Relaxed structures from a DFT study of interstitial H in amorphous In-Ga-Zn oxide (In:Ga:Zn = 2:3:1)

They can include metastable forms and reference structures, such as a clean host or a free molecule. Learned potentials proposed many of the starting structures, and made any amorphous part.

A periodic cell (Ga36HIn24O102Zn12, charge -1), relaxed in HSE06:
175
Lattice="12.9451 0 0 0 12.9451 0 0 0 12.9451" pbc="T T T"
Ga 3.499 9.189 0.044
In 0.013 3.435 0.203
O 0.36 1.297 0.33
In 2.849 5.75 0.322
O 10.29 9.175 0.32
Zn 5.016 3.386 0.412
O 11.975 5.286 0.404
O 5.722 0.117 0.466
O 0.739 11.552 0.536
O 6.949 3.451 0.624
In 7.802 0.25 0.653
Ga 12.752 6.919 0.671
O 6.491 6.479 0.916
O 9.291 1.807 0.961
O 1.723 4.099 1.085
In 2.016 0.759 1.448
O 0.059 9.23 1.411
O 6.951 9.312 1.438
O 3.89 2.151 1.531
O 1.484 6.936 1.525
O 4.218 4.822 1.637
In 8.115 7.581 1.691
In 11.138 1.109 1.779
O 8.921 5.313 1.905
O 3.159 9.431 1.897
O 11.857 3.027 2.038
Ga 10.991 8.921 2.009
O 8.507 11.783 2.014
Ga 7.941 2.802 2.055
O 11.647 7.166 2.161
Ga 12.917 11.185 2.223
In 10.954 5.079 2.302
In 5.169 0.631 2.436
Ga 2.909 3.575 2.417
O 7.122 1.246 2.508
Ga 1.516 8.679 2.525
O 11.176 10.696 2.529
Zn 5.552 5.865 2.7
Ga 7.189 10.646 2.663
O 12.798 0.033 2.769
O 3.185 12.562 2.774
O 9.461 8.453 2.987
Ga 3.794 10.775 3.039
O 5.532 11.41 3.015
O 1.873 2.103 3.216
Zn 0.919 5.927 3.325
O 1.121 10.368 3.402
O 8.968 3.343 3.527
O 6.505 4.2 3.497
Zn 0.119 3.013 3.645
Ga 8.237 5.127 3.724
O 7.271 6.745 3.687
In 9.774 11.681 3.731
O 10.462 0.726 3.753
O 2.348 4.719 3.831
O 12.34 4.844 3.903
O 1.179 7.703 4.066
O 8.19 10.479 4.247
O 4.606 6.552 4.35
O 4.876 1.63 4.362
Ga 12.394 0.122 4.638
O 9.816 5.908 4.555
In 2.808 0.868 4.722
Ga 9.688 7.765 4.662
Ga 5.626 3.304 4.794
O 3.354 10.211 4.782
In 9.283 1.934 5.015
Ga 3.356 5.509 5.146
Ga 1.589 10.736 5.133
O 12.663 1.856 5.18
O 11.245 8.658 5.228
O 11.325 11.686 5.255
O 1.191 12.509 5.287
O 5.949 9.244 5.437
O 8.044 0.336 5.452
Ga 0.073 8.06 5.472
In 6.158 7.178 5.562
O 4.336 4.089 5.818
O 4.09 12.496 5.848
In 11.336 5.021 5.872
Ga 7.602 9.974 5.888
In 5.98 0.611 6.03
O 8.389 8.093 5.993
Ga 4.747 10.598 6.025
O 6.773 2.682 6.128
O 10.11 3.349 6.239
O 12.725 6.564 6.413
O 0.722 9.627 6.353
O 6.469 11.464 6.493
O 2.443 1.938 6.624
Ga 0.599 2.323 6.736
O 7.348 5.502 6.709
O 2.583 6.132 6.703
In 11.361 10.225 6.694
O 0.156 4.08 6.804
O 9.074 10.671 7.046
Ga 8.551 12.533 7.086
O 10.039 0.665 7.301
Ga 8.53 6.751 7.396
Zn 3.511 3.469 7.537
Ga 6.824 3.904 7.533
O 10.231 6.108 7.514
Zn 3.175 0.279 7.625
Ga 1.007 5.547 7.572
O 5.433 7.363 7.598
O 4.371 10.27 7.837
O 5.052 0.748 7.977
O 12.937 1.444 8.206
In 9.99 2.603 8.155
Zn 3.773 6.616 8.198
O 11.053 8.787 8.313
O 2.087 11.846 8.325
In 2.362 9.839 8.441
Zn 5.755 11.682 8.412
O 7.511 0.067 8.5
O 5.236 3.909 8.483
O 11.866 11.343 8.499
O 2.236 4.447 8.749
Ga 11.369 6.906 8.721
O 8.067 3.202 8.761
O 8.045 7.818 8.789
Zn 0.439 12.577 8.753
O 0.196 6.472 9.008
In 8.989 9.643 9.034
Zn 10.57 12.734 8.992
O 11.262 3.945 9.164
In 6.024 8.502 9.178
O 2.979 8.057 9.251
O 6.969 10.366 9.353
O 0.636 9.361 9.592
Ga 5.024 1.391 9.705
O 3.21 1.614 9.696
H 4.322 5.922 9.764
Ga 11.872 9.916 9.768
O 10.553 1.42 9.96
In 12.449 2.378 9.997
O 9.545 11.495 10.066
Ga 5.164 4.527 10.299
In 7.61 12.292 10.418
Ga 7.748 2.731 10.549
O 10.694 6.401 10.478
In 1.316 7.604 10.492
O 5.412 12.678 10.543
Ga 2.28 4.369 10.573
O 0.493 0.367 10.687
O 5.916 2.704 10.677
O 10.284 9.182 10.68
Ga 10.571 4.584 10.758
Ga 2.118 1.254 11.081
O 1.22 2.948 11.162
O 8.889 3.992 11.317
O 6.356 5.511 11.321
O 6.209 8.463 11.27
O 8.147 1.148 11.446
O 1.668 5.838 11.518
O 12.176 10.845 11.497
O 3.839 4.161 11.632
O 11.42 3.175 11.757
Zn 10.043 1.666 11.929
Ga 10.428 7.749 11.868
O 1.951 9.123 12.038
O 12.452 7.926 12.073
Ga 5.741 7.001 12.237
In 10.019 10.902 12.153
Ga 4.584 12.358 12.192
O 7.92 11.367 12.289
Ga 12.729 12.645 12.291
O 2.958 0.3 12.406
O 4.635 10.544 12.526
Ga 0.329 9.752 12.576
Zn 6.571 9.925 12.559
O 8.99 6.953 12.714
In 7.934 5.138 12.815
O 4.034 7.424 12.775
O 10.924 12.867 12.817

A periodic cell (Ga36In24O102Zn12), relaxed in r2SCAN:
174
Lattice="12.9451 0 0 0 12.9451 0 0 0 12.9451" pbc="T T T"
Ga 3.491 9.168 0.059
In 12.944 3.452 0.191
O 0.265 1.285 0.342
In 2.873 5.69 0.266
O 10.301 9.153 0.329
O 11.91 5.278 0.389
O 5.715 0.088 0.529
O 7.126 3.419 0.628
Ga 12.76 6.877 0.65
O 0.768 11.573 0.558
In 7.804 0.214 0.655
O 6.47 6.448 0.877
O 9.376 1.746 0.963
Zn 5.328 3.385 1.042
O 1.775 4.02 1.014
O 0.082 9.236 1.427
O 6.905 9.287 1.442
In 1.887 0.619 1.505
O 1.487 6.891 1.52
In 11.248 1.082 1.747
O 4.012 2.179 1.71
O 4.21 4.858 1.696
In 8.104 7.572 1.679
O 8.897 5.352 1.907
O 3.165 9.387 1.92
Ga 8.129 2.737 2.045
Ga 10.996 8.903 2.021
O 8.498 11.743 2.021
O 11.873 3.045 2.06
O 11.675 7.155 2.17
Ga 12.928 11.126 2.244
In 10.928 5.079 2.34
Ga 2.875 3.531 2.425
In 5.205 0.569 2.52
O 7.161 1.26 2.506
Ga 1.527 8.635 2.541
O 11.172 10.693 2.52
Zn 5.524 5.954 2.72
Ga 7.186 10.603 2.681
O 3.186 12.52 2.809
O 12.878 12.936 2.787
O 9.451 8.457 2.981
Ga 3.794 10.73 3.068
O 5.538 11.37 3.092
O 1.835 2.054 3.201
Zn 0.874 5.916 3.295
O 1.129 10.327 3.444
O 9.015 3.366 3.545
O 6.455 4.207 3.509
O 10.517 0.709 3.728
Zn 0.119 3.028 3.67
Ga 8.194 5.128 3.719
O 7.221 6.754 3.68
In 9.768 11.67 3.736
O 2.274 4.663 3.816
O 12.324 4.846 3.943
O 1.189 7.659 4.081
O 4.541 6.605 4.332
O 8.183 10.455 4.27
O 4.88 1.616 4.43
O 9.791 5.914 4.536
Ga 12.406 0.109 4.655
In 2.807 0.853 4.731
Ga 9.698 7.775 4.657
Ga 5.593 3.323 4.832
O 3.365 10.164 4.818
In 9.349 1.901 5.016
Ga 3.287 5.53 5.076
O 12.659 1.854 5.19
O 11.268 8.677 5.188
Ga 1.605 10.721 5.17
O 11.328 11.676 5.259
O 1.193 12.496 5.341
O 8.04 0.343 5.445
Ga 0.086 8.05 5.479
O 5.954 9.2 5.525
In 6.118 7.129 5.589
O 4.299 4.162 5.838
In 11.287 5.025 5.88
Ga 7.614 9.949 5.919
O 4.07 12.463 5.891
O 8.418 8.1 5.995
Ga 4.754 10.579 6.049
In 5.98 0.617 6.075
O 6.685 2.711 6.215
O 10.072 3.366 6.243
O 0.765 9.593 6.402
O 2.418 6.253 6.533
O 12.612 6.601 6.462
O 6.461 11.459 6.516
O 2.463 1.961 6.656
Ga 0.601 2.322 6.742
O 7.339 5.52 6.671
In 11.339 10.21 6.698
O 0.145 4.079 6.821
O 9.074 10.679 7.06
Ga 8.552 12.542 7.09
O 10.056 0.676 7.263
Ga 8.507 6.774 7.403
Zn 3.516 3.501 7.545
Ga 0.948 5.59 7.528
Zn 3.146 0.265 7.62
Ga 6.787 3.977 7.573
O 10.177 6.072 7.554
O 5.355 7.231 7.646
O 4.399 10.17 7.884
O 5.024 0.702 8.022
Zn 3.6 6.669 7.987
O 0.007 1.414 8.201
In 9.956 2.615 8.154
O 11.03 8.773 8.31
In 2.346 9.78 8.422
Zn 5.735 11.685 8.421
O 2.125 11.816 8.377
O 7.522 0.117 8.506
O 5.189 4.144 8.544
O 11.879 11.338 8.5
O 2.359 4.702 8.683
Ga 11.355 6.894 8.711
O 8.03 3.228 8.772
O 7.939 7.852 8.757
Zn 0.464 12.553 8.756
O 0.181 6.453 9.02
Zn 10.571 12.722 8.964
In 5.885 8.564 9.13
In 8.953 9.629 9.053
O 11.264 3.943 9.157
O 3.018 7.965 9.293
O 6.935 10.396 9.358
O 0.633 9.326 9.563
O 3.208 1.692 9.724
Ga 4.989 1.307 9.757
Ga 11.867 9.902 9.759
O 10.505 1.403 9.941
In 12.42 2.343 9.989
O 9.545 11.492 10.055
Ga 5.256 4.347 10.395
In 7.597 12.269 10.418
Ga 7.794 2.677 10.548
Ga 2.166 4.464 10.494
O 10.691 6.398 10.484
In 1.286 7.593 10.523
O 5.377 12.634 10.602
O 0.509 0.374 10.687
O 5.943 2.616 10.676
O 10.284 9.176 10.684
Ga 10.581 4.578 10.762
Ga 2.115 1.3 11.11
O 1.2 2.987 11.113
O 6.344 5.553 11.225
O 6.154 8.493 11.246
O 8.887 3.987 11.3
O 3.761 4.449 11.417
O 8.154 1.113 11.479
O 12.206 10.825 11.489
O 1.492 5.823 11.574
O 11.402 3.14 11.754
Zn 10.065 1.611 11.93
Ga 10.435 7.742 11.87
O 1.957 9.131 12.025
O 12.454 7.932 12.079
Ga 5.725 7.013 12.206
In 10.01 10.882 12.158
O 7.901 11.335 12.294
Ga 4.547 12.363 12.266
Ga 12.725 12.608 12.261
O 2.938 0.365 12.47
Ga 0.335 9.733 12.585
Zn 6.539 9.919 12.559
O 4.609 10.548 12.585
O 8.956 6.987 12.678
O 4.007 7.405 12.744
In 7.952 5.164 12.775
O 10.917 12.816 12.783

A periodic cell (Ga36HIn24O102Zn12, charge +1), relaxed in r2SCAN:
175
Lattice="12.9451 0 0 0 12.9451 0 0 0 12.9451" pbc="T T T"
Ga 3.475 9.2 0.038
In 12.94 3.462 0.184
O 0.253 1.292 0.321
In 2.861 5.709 0.27
O 10.287 9.176 0.321
O 11.902 5.296 0.36
O 5.697 0.115 0.469
O 0.724 11.575 0.545
In 7.784 0.232 0.642
O 7.118 3.442 0.6
Ga 12.747 6.895 0.644
O 9.347 1.766 0.938
O 6.463 6.466 0.892
Zn 5.319 3.434 1.028
O 1.759 4.043 1.022
O 0.057 9.244 1.419
O 6.892 9.301 1.422
In 1.853 0.628 1.513
O 1.473 6.91 1.515
In 11.204 1.102 1.75
O 4.017 2.212 1.701
O 4.194 4.889 1.695
In 8.101 7.597 1.678
O 8.904 5.418 1.903
O 3.144 9.419 1.893
Ga 8.097 2.762 2.032
O 11.858 3.058 2.043
Ga 10.982 8.919 2.016
O 8.48 11.753 1.999
O 11.649 7.167 2.153
Ga 12.896 11.14 2.238
In 10.931 5.087 2.319
Ga 2.869 3.543 2.425
In 5.184 0.593 2.489
O 7.143 1.276 2.488
Ga 1.509 8.652 2.53
O 11.148 10.7 2.537
Zn 5.516 5.979 2.724
Ga 7.17 10.618 2.663
O 12.832 0.009 2.775
O 3.171 12.546 2.813
O 9.443 8.474 2.992
Ga 3.78 10.758 3.033
O 5.523 11.392 3.056
O 1.825 2.061 3.191
Zn 0.9 5.927 3.301
O 6.462 4.221 3.44
O 1.109 10.343 3.431
O 9.013 3.405 3.512
O 10.459 0.74 3.73
Zn 0.112 3.034 3.65
Ga 8.194 5.166 3.714
O 7.218 6.785 3.71
In 9.737 11.699 3.73
O 2.277 4.657 3.836
O 12.328 4.864 3.921
O 1.18 7.681 4.073
O 4.532 6.592 4.34
O 8.164 10.457 4.258
O 4.879 1.621 4.427
Ga 12.367 0.136 4.647
O 9.777 5.939 4.586
Ga 9.705 7.8 4.665
In 2.799 0.873 4.751
Ga 5.623 3.332 4.778
O 3.36 10.235 4.796
In 9.247 1.945 5.006
Ga 3.301 5.499 5.106
Ga 1.589 10.756 5.146
O 12.612 1.88 5.172
O 11.278 8.699 5.208
O 11.287 11.71 5.274
O 1.163 12.52 5.312
O 7.99 0.348 5.446
Ga 0.101 8.065 5.49
O 5.927 9.202 5.532
In 6.077 7.134 5.613
O 4.357 4.144 5.842
In 11.328 5.01 5.86
Ga 7.58 9.956 5.901
Ga 4.737 10.621 6.017
O 4.064 12.513 6.018
In 5.947 0.7 6.129
O 6.813 2.774 6.113
O 8.453 8.127 6.072
O 10.099 3.346 6.23
O 0.824 9.604 6.412
O 12.643 6.617 6.474
O 6.428 11.471 6.467
O 2.385 1.963 6.613
O 7.345 5.522 6.613
O 2.476 6.269 6.559
Ga 0.556 2.331 6.726
In 11.284 10.234 6.7
O 0.149 4.098 6.836
O 9.01 10.682 7.082
Ga 8.455 12.54 7.095
Ga 8.595 6.675 7.286
O 9.923 0.661 7.352
Zn 3.687 3.299 7.536
Ga 6.788 3.983 7.536
Ga 1.004 5.592 7.516
O 10.249 6.016 7.543
Zn 3.123 0.363 7.694
O 5.389 7.243 7.683
O 4.868 1.482 7.836
O 4.361 10.202 7.877
Zn 3.72 6.399 8.067
O 12.878 1.414 8.177
In 9.973 2.635 8.152
O 11.003 8.764 8.304
In 2.263 9.778 8.305
O 2.112 11.832 8.344
O 7.225 0.048 8.439
Zn 5.784 11.534 8.392
O 5.238 4.354 8.53
O 11.859 11.331 8.501
O 8.019 3.216 8.743
O 2.463 4.7 8.675
Ga 11.416 6.885 8.687
Zn 0.452 12.568 8.735
O 8.106 7.606 8.864
O 0.242 6.452 9.022
In 8.918 9.619 9.046
Zn 10.571 12.725 8.985
O 11.277 3.955 9.164
In 5.436 8.637 9.199
O 3.155 8.014 9.267
O 6.906 10.223 9.309
O 0.629 9.289 9.518
Ga 4.977 1.372 9.676
O 3.151 1.551 9.719
H 8.187 7.1 9.687
Ga 11.865 9.887 9.748
O 10.499 1.413 9.951
In 12.42 2.349 9.99
O 9.448 11.516 10.008
Ga 5.287 4.413 10.386
In 7.54 12.306 10.407
Ga 7.78 2.722 10.537
Ga 2.197 4.467 10.484
O 10.669 6.423 10.451
In 1.362 7.614 10.512
O 5.33 12.65 10.474
O 5.924 2.659 10.636
O 0.469 0.378 10.678
O 10.24 9.2 10.67
Ga 10.597 4.598 10.766
Ga 2.075 1.28 11.136
O 1.215 2.998 11.099
O 6.385 5.607 11.22
O 6.115 8.492 11.226
O 8.882 4.028 11.275
O 8.124 1.137 11.438
O 3.792 4.476 11.416
O 12.18 10.822 11.459
O 1.519 5.841 11.55
O 11.396 3.152 11.753
Zn 10.048 1.626 11.918
Ga 10.444 7.765 11.868
O 1.936 9.154 12.007
O 12.441 7.945 12.064
In 9.972 10.897 12.139
Ga 5.712 7.03 12.231
Ga 4.528 12.393 12.203
O 7.859 11.351 12.261
Ga 12.687 12.616 12.253
O 2.916 0.358 12.485
Zn 6.512 9.925 12.544
O 4.59 10.571 12.508
O 8.922 7.03 12.626
Ga 0.307 9.745 12.577
O 3.987 7.431 12.732
In 7.962 5.188 12.784
O 10.881 12.817 12.77

A periodic cell (Ga36HIn24O102Zn12, charge +1), relaxed in HSE06:
175
Lattice="12.9451 0 0 0 12.9451 0 0 0 12.9451" pbc="T T T"
Ga 3.467 9.195 0.03
In 12.938 3.448 0.19
O 0.251 1.286 0.328
In 2.854 5.71 0.257
O 10.299 9.195 0.306
O 11.933 5.284 0.382
O 5.698 0.099 0.479
O 0.718 11.573 0.544
In 7.778 0.223 0.646
O 7.151 3.472 0.626
Ga 12.754 6.895 0.639
O 9.353 1.739 0.939
O 6.475 6.478 0.889
O 1.769 4.031 0.993
Zn 5.363 3.488 1.107
O 0.065 9.242 1.407
O 6.915 9.307 1.425
In 1.829 0.602 1.521
O 1.473 6.907 1.507
O 4.066 2.25 1.744
O 4.18 4.925 1.693
In 8.093 7.593 1.698
In 11.204 1.093 1.752
O 8.922 5.417 1.919
O 3.146 9.421 1.885
Ga 8.123 2.743 2.026
O 11.849 3.044 2.037
Ga 10.974 8.91 1.998
O 8.487 11.76 2.001
O 11.648 7.169 2.135
Ga 12.898 11.121 2.231
In 10.943 5.093 2.301
Ga 2.867 3.546 2.407
In 5.185 0.603 2.484
O 7.138 1.277 2.463
Ga 1.514 8.648 2.518
O 11.16 10.675 2.547
Zn 5.503 5.997 2.745
Ga 7.176 10.63 2.66
O 3.178 12.55 2.796
O 12.816 12.935 2.77
O 9.45 8.459 2.993
Ga 3.789 10.763 3.015
O 5.528 11.397 3.036
O 1.829 2.05 3.172
Zn 0.892 5.929 3.309
O 1.121 10.339 3.417
O 8.984 3.392 3.526
O 6.44 4.232 3.455
Zn 0.105 3.021 3.645
O 10.447 0.726 3.722
Ga 8.19 5.163 3.709
O 7.213 6.78 3.715
In 9.758 11.684 3.711
O 2.277 4.659 3.819
O 12.311 4.855 3.908
O 1.161 7.69 4.06
O 8.173 10.479 4.256
O 4.883 1.613 4.432
O 4.532 6.592 4.374
Ga 12.388 0.114 4.647
O 9.763 5.937 4.61
In 2.806 0.874 4.741
Ga 9.721 7.796 4.667
Ga 5.609 3.334 4.787
O 3.384 10.244 4.777
In 9.265 1.937 5
Ga 3.291 5.489 5.104
Ga 1.612 10.741 5.129
O 12.625 1.857 5.166
O 11.282 8.704 5.233
O 11.289 11.704 5.272
O 1.185 12.504 5.284
O 7.973 0.394 5.479
Ga 0.108 8.071 5.497
O 5.941 9.203 5.55
In 6.073 7.141 5.628
O 4.324 4.127 5.835
In 11.324 5.003 5.855
Ga 7.59 9.963 5.892
Ga 4.746 10.625 6.015
O 4.07 12.513 6.006
In 5.934 0.713 6.133
O 6.774 2.791 6.137
O 8.468 8.137 6.063
O 10.12 3.321 6.229
O 12.65 6.598 6.437
O 0.872 9.592 6.403
O 2.461 6.257 6.55
O 6.436 11.481 6.459
O 2.377 1.948 6.6
O 7.335 5.543 6.636
Ga 0.552 2.323 6.725
In 11.247 10.242 6.704
O 0.143 4.088 6.825
O 9.003 10.687 7.091
Ga 8.435 12.547 7.1
Ga 8.608 6.685 7.27
O 9.908 0.652 7.373
Zn 3.682 3.295 7.542
Ga 6.788 3.995 7.55
Ga 0.989 5.585 7.505
O 10.258 6.024 7.535
Zn 3.12 0.349 7.673
O 5.378 7.256 7.694
O 4.857 1.448 7.852
O 4.355 10.21 7.868
Zn 3.693 6.431 8.052
O 12.89 1.421 8.188
In 9.969 2.622 8.151
O 11 8.771 8.304
In 2.255 9.791 8.299
O 2.106 11.833 8.348
Zn 5.801 11.521 8.383
O 7.223 0.03 8.46
O 5.241 4.345 8.541
O 11.853 11.328 8.498
O 8.03 3.217 8.744
O 2.447 4.703 8.671
Ga 11.402 6.89 8.696
Zn 0.45 12.57 8.752
O 8.137 7.612 8.851
O 0.232 6.469 9
Zn 10.559 12.717 8.996
In 8.907 9.626 9.055
O 11.261 3.936 9.164
In 5.42 8.646 9.198
O 3.143 8.04 9.255
O 6.899 10.204 9.309
O 0.628 9.292 9.514
Ga 4.972 1.368 9.691
H 8.208 7.101 9.665
Ga 11.864 9.886 9.74
O 3.158 1.57 9.752
O 10.513 1.41 9.955
In 12.417 2.35 9.991
O 9.431 11.51 10.017
Ga 5.285 4.408 10.393
In 7.534 12.318 10.422
Ga 7.782 2.728 10.537
Ga 2.192 4.469 10.478
O 10.666 6.417 10.453
In 1.362 7.62 10.491
O 5.334 12.658 10.499
O 5.933 2.661 10.627
O 0.473 0.383 10.692
O 10.238 9.2 10.662
Ga 10.587 4.589 10.756
O 1.203 3.004 11.091
Ga 2.073 1.291 11.152
O 6.378 5.599 11.239
O 6.088 8.488 11.221
O 8.875 4.039 11.277
O 8.128 1.144 11.436
O 3.783 4.489 11.4
O 1.533 5.862 11.529
O 12.181 10.817 11.453
O 11.399 3.161 11.752
Zn 10.054 1.619 11.917
Ga 10.443 7.772 11.866
O 1.929 9.145 12.001
O 12.431 7.937 12.065
In 9.972 10.901 12.127
Ga 5.707 7.027 12.233
Ga 4.52 12.396 12.217
O 7.864 11.355 12.26
Ga 12.688 12.61 12.254
O 2.914 0.372 12.505
Zn 6.503 9.926 12.547
O 4.577 10.572 12.508
Ga 0.3 9.734 12.565
O 8.947 7.027 12.657
O 3.987 7.429 12.74
In 7.968 5.204 12.786
O 10.887 12.804 12.77

A periodic cell (Ga36HIn24O102Zn12, charge +1), relaxed in r2SCAN:
175
Lattice="12.9451 0 0 0 12.9451 0 0 0 12.9451" pbc="T T T"
Ga 3.479 9.205 0.022
In 12.939 3.453 0.177
In 2.838 5.692 0.25
O 0.281 1.301 0.317
O 11.92 5.294 0.345
O 10.267 9.186 0.31
O 5.688 0.079 0.504
O 0.737 11.588 0.547
In 7.776 0.222 0.648
O 7.093 3.436 0.569
Ga 12.751 6.897 0.625
O 9.326 1.754 0.919
Zn 5.278 3.362 0.929
O 6.501 6.421 0.948
O 1.734 4.059 1.059
O 0.045 9.262 1.407
In 1.876 0.665 1.511
O 1.477 6.92 1.493
O 6.862 9.277 1.464
O 4.209 4.854 1.641
In 8.144 7.608 1.639
O 3.981 2.18 1.679
In 11.171 1.093 1.763
O 8.938 5.334 1.851
O 3.141 9.422 1.876
Ga 8.086 2.761 2.002
O 11.841 3.043 2.03
Ga 10.992 8.931 1.995
O 8.431 11.748 2.046
O 11.651 7.176 2.127
Ga 12.889 11.167 2.226
In 10.968 5.092 2.298
Ga 2.882 3.551 2.426
In 5.179 0.587 2.519
O 7.125 1.287 2.477
Ga 1.5 8.66 2.497
O 11.143 10.712 2.54
Zn 5.533 5.913 2.687
Ga 7.117 10.612 2.68
O 12.816 0.03 2.775
O 3.157 12.577 2.828
O 9.452 8.484 2.967
Ga 3.71 10.78 3.012
O 5.474 11.369 3.101
O 1.821 2.092 3.207
Zn 0.947 5.923 3.293
O 1.143 10.38 3.383
O 9.014 3.346 3.499
O 6.487 4.227 3.46
Zn 0.088 3.018 3.637
Ga 8.257 5.109 3.649
O 7.316 6.751 3.644
O 10.426 0.706 3.736
O 2.358 4.695 3.833
In 9.697 11.651 3.755
O 12.371 4.862 3.893
O 1.195 7.698 4.045
O 4.63 6.576 4.343
O 8.088 10.386 4.269
O 4.891 1.62 4.439
O 9.819 5.905 4.515
Ga 12.325 0.137 4.643
Ga 9.685 7.763 4.627
In 2.768 0.919 4.772
Ga 5.657 3.305 4.78
O 3.323 10.28 4.793
In 9.233 1.926 5.024
Ga 3.377 5.5 5.117
Ga 1.522 10.763 5.133
O 12.583 1.88 5.167
O 11.234 8.657 5.184
O 11.25 11.702 5.281
O 1.133 12.533 5.314
O 7.97 0.315 5.449
Ga 0.069 8.048 5.435
In 6.296 6.931 5.506
In 11.339 5.018 5.841
O 5.835 9.041 5.776
O 4.426 4.154 5.86
Ga 7.567 9.928 5.934
O 8.384 8.071 5.995
Ga 4.591 10.819 6.012
O 6.859 2.773 6.117
O 4.021 12.638 6.066
In 5.961 0.725 6.214
O 10.096 3.354 6.219
O 0.666 9.635 6.327
O 12.7 6.591 6.422
O 6.352 11.402 6.37
O 2.366 2.008 6.613
O 2.528 6.249 6.569
Ga 0.533 2.34 6.719
O 7.405 5.516 6.697
H 5.523 8.711 6.682
In 11.404 10.204 6.676
O 0.128 4.101 6.811
O 8.986 10.669 7.053
Ga 8.485 12.523 7.083
O 9.914 0.68 7.34
Ga 8.607 6.742 7.399
Ga 1.024 5.564 7.517
O 10.272 6.06 7.508
Zn 3.669 3.393 7.568
Ga 6.784 3.962 7.561
O 5.466 7.428 7.672
Zn 3.094 0.475 7.767
O 4.308 10.254 7.774
O 4.883 1.589 7.867
Zn 3.696 6.804 7.963
In 9.976 2.66 8.146
O 12.859 1.424 8.172
O 11.057 8.777 8.293
Zn 5.804 11.344 8.379
O 2.136 11.897 8.428
O 7.164 12.898 8.364
O 5.259 4.422 8.542
O 11.862 11.351 8.492
In 2.404 9.87 8.562
O 8.005 3.16 8.743
O 2.353 4.568 8.655
Ga 11.415 6.886 8.695
Zn 0.442 12.585 8.737
O 8.163 7.723 8.861
O 0.238 6.451 8.995
In 9.024 9.626 9.013
Zn 10.587 12.75 8.972
O 11.277 3.975 9.162
O 3.051 7.993 9.327
In 6.189 8.234 9.414
O 6.982 10.22 9.406
O 0.646 9.329 9.541
Ga 4.98 1.382 9.697
O 3.148 1.533 9.729
Ga 11.894 9.922 9.749
O 10.497 1.431 9.939
In 12.419 2.365 9.988
O 9.465 11.54 9.995
Ga 5.261 4.436 10.387
In 7.534 12.287 10.382
Ga 7.767 2.718 10.544
Ga 2.169 4.453 10.466
O 10.724 6.426 10.467
In 1.296 7.593 10.51
O 5.348 12.673 10.499
O 0.453 0.39 10.677
O 5.911 2.686 10.661
O 10.301 9.228 10.669
Ga 10.598 4.607 10.77
Ga 2.062 1.273 11.142
O 1.205 2.987 11.125
O 6.334 5.656 11.224
O 8.874 4.034 11.253
O 8.115 1.124 11.415
O 3.761 4.457 11.413
O 6.269 8.462 11.44
O 1.487 5.817 11.547
O 12.196 10.854 11.467
O 11.382 3.153 11.753
Ga 10.441 7.773 11.845
Zn 10.041 1.619 11.903
O 1.946 9.167 11.992
O 12.452 7.963 12.058
In 9.994 10.912 12.12
Ga 4.532 12.394 12.206
Ga 5.698 7.004 12.348
O 7.889 11.381 12.274
Ga 12.696 12.634 12.264
O 2.921 0.353 12.481
O 4.605 10.569 12.502
Ga 0.324 9.765 12.569
Zn 6.538 9.992 12.622
O 8.963 7.006 12.651
In 7.971 5.18 12.759
O 3.978 7.426 12.769
O 10.888 12.831 12.781
